Relaxed point defects in TeNbCsO6 (P4122)

Each is one defect in a periodic cell, named by the atoms that it adds and removes. Nearby atoms may have rearranged, and its site needn't be the most stable one. Unless it was free, the lattice is the bulk crystal's, which may come from another functional.

One O vacancy (Cs8Nb8O47Te8), relaxed in r2SCAN:
71
Lattice="-7.3143 -7.3143 0 7.3143 -7.3143 0 0 21.943 10.3358" pbc="T T T"
Te -0.17 -5.49 0.001
Nb -3.905 -5.494 0.068
O 1.676 -5.566 0.551
O -5.621 -5.54 0.758
O -3.008 -6.882 1.134
O -3.077 -4.158 1.141
O -0.483 -11.462 1.23
Cs 1.812 -9.165 1.295
O 4.096 -6.901 1.301
O 4.063 -4.15 1.287
Cs 1.806 -1.856 1.272
O -0.452 0.376 1.263
O -0.335 -4.095 1.399
O -0.275 -6.951 1.514
O -1.801 -1.78 1.916
O 5.511 -1.799 1.918
Te -1.8 -7.32 2.58
Nb -1.807 -3.66 2.572
Nb 5.426 -3.656 2.573
Te -1.875 -0.004 2.584
O -1.891 -5.527 3.24
O -1.779 1.783 3.233
O 4.058 -0.437 3.742
O -3.275 -3.163 3.804
O -3.219 -0.384 3.849
Cs -5.536 1.814 3.818
O -0.424 -0.397 3.853
O -3.253 4.106 3.857
O -0.478 4.161 3.904
O -0.48 -3.196 3.953
Cs 1.764 1.867 3.993
O -0.492 6.967 3.998
O 1.721 -1.797 4.488
O 1.709 5.577 4.506
Nb 3.589 5.444 5.145
Nb -3.718 5.497 5.121
Te -0.06 -1.811 5.171
Te -0.066 5.5 5.193
O -1.87 5.548 5.824
O 5.474 5.54 5.825
O 0.344 -0.383 6.415
Cs -1.924 1.816 6.358
O -4.175 4.1 6.417
O 0.341 4.135 6.435
O 3.127 4.132 6.43
O -4.221 6.894 6.445
Cs -1.906 9.157 6.426
O 0.311 6.904 6.519
O 3.135 6.92 6.466
O 0.372 11.469 6.459
O -5.59 9.099 7.087
O 1.709 9.078 7.082
Te 1.798 7.298 7.739
Nb 1.813 10.961 7.708
Te 1.759 14.609 7.747
Nb 1.743 3.631 7.777
O 1.766 5.538 8.418
O 1.795 12.797 8.397
O 3.165 7.724 9.032
O 3.242 10.407 8.993
O -4.169 10.5 9.031
Cs -1.906 12.681 9.019
Cs 5.406 12.861 9.027
O 0.329 14.961 8.951
O 3.14 15.024 8.986
O 0.392 7.682 9.093
O 0.43 10.454 9.094
O 0.372 17.902 9.081
O -1.868 9.075 9.598
Te -0.133 9.119 10.304
Nb 3.53 16.442 10.334
